FeCuSe3 (R-3)

FeCuSe3 was built from FeCuO3 (R-3; itself a constructed crystal) by replacing O by Se.

We optimised the atoms and lattice with plane-wave PBEsol in our DFT code, keeping the symmetry. We then ran the hybrid HSE06 (our DFT code), TASK (VASP) and r2SCAN (GPAW) on the result.

Computing times, on virtual CPUs of a shared AMD EPYC server
Method | k-points | One run
PBEsol (our DFT code) | 7×7×7 | 3.2 min on 1 CPU
TASK (VASP) | 7×7×7 | not given
r2SCAN (GPAW) | 7×7×7 | not given
HSEsol (our DFT code) | 4×4×4 | 3.1 min on 4 CPUs
HSE06 (our DFT code) | 7×7×7 | 3.7 min on 16 CPUs
One run is the wall time to compute the 10-atom cell from scratch, at fixed geometry with those k-points, plus any analysis of its bands, orbitals and charges, which differs between methods.

HSE06 tends to make a metal's bands too wide and its moments too large, so a GGA is often nearer to measurement. TASK is a meta-GGA for band gaps, whose exchange depends strongly on the kinetic energy density, with LDA correlation. The density of states is a broadened average over interpolated bands, and can be 20% or more from the value at the Fermi level itself. Bulk FeCuSe3 was computed with one antiparallel order, which can lower its symmetry. At its relaxed geometry under PBEsol, the parallel order ends within 15 meV per magnetic atom, so the true order is left open.

The crystal is trigonal (R-3). Its primitive cell in extended XYZ format, in Å:
10
Lattice="3.121 1.8019 5.0702 -3.121 1.8019 5.0702 0 -3.6038 5.0702" pbc="T T T"
Se -1.137 1.667 8.904
Se 1.137 -1.667 6.307
Se 2.012 0.151 8.904
Se -2.012 -0.151 6.307
Se -0.875 -1.818 8.904
Se 0.875 1.818 6.307
Fe 0 0 10.11
Fe 0 0 5.1
Cu 0 0 13.085
Cu 0 0 2.126

Property | Method and value
Formation energy (eV/atom) | PBEsol gives −0.186
Volume per atom (Å³) | PBEsol gives 17.11
Density of states at E_F (states/eV per atom) | PBEsol gives 0.88, HSE06 gives 0.44, TASK gives 0.62, r2SCAN gives 0.68

It has no band gap in PBEsol, and the states at the Fermi level are mainly Fe d and Se p. It has none in HSE06 either. Local-orbital LDA in the program CP2K has no result, as it failed a test of convergence. The hybrid HSE06 in the program VASP has no result, as it failed a test of convergence.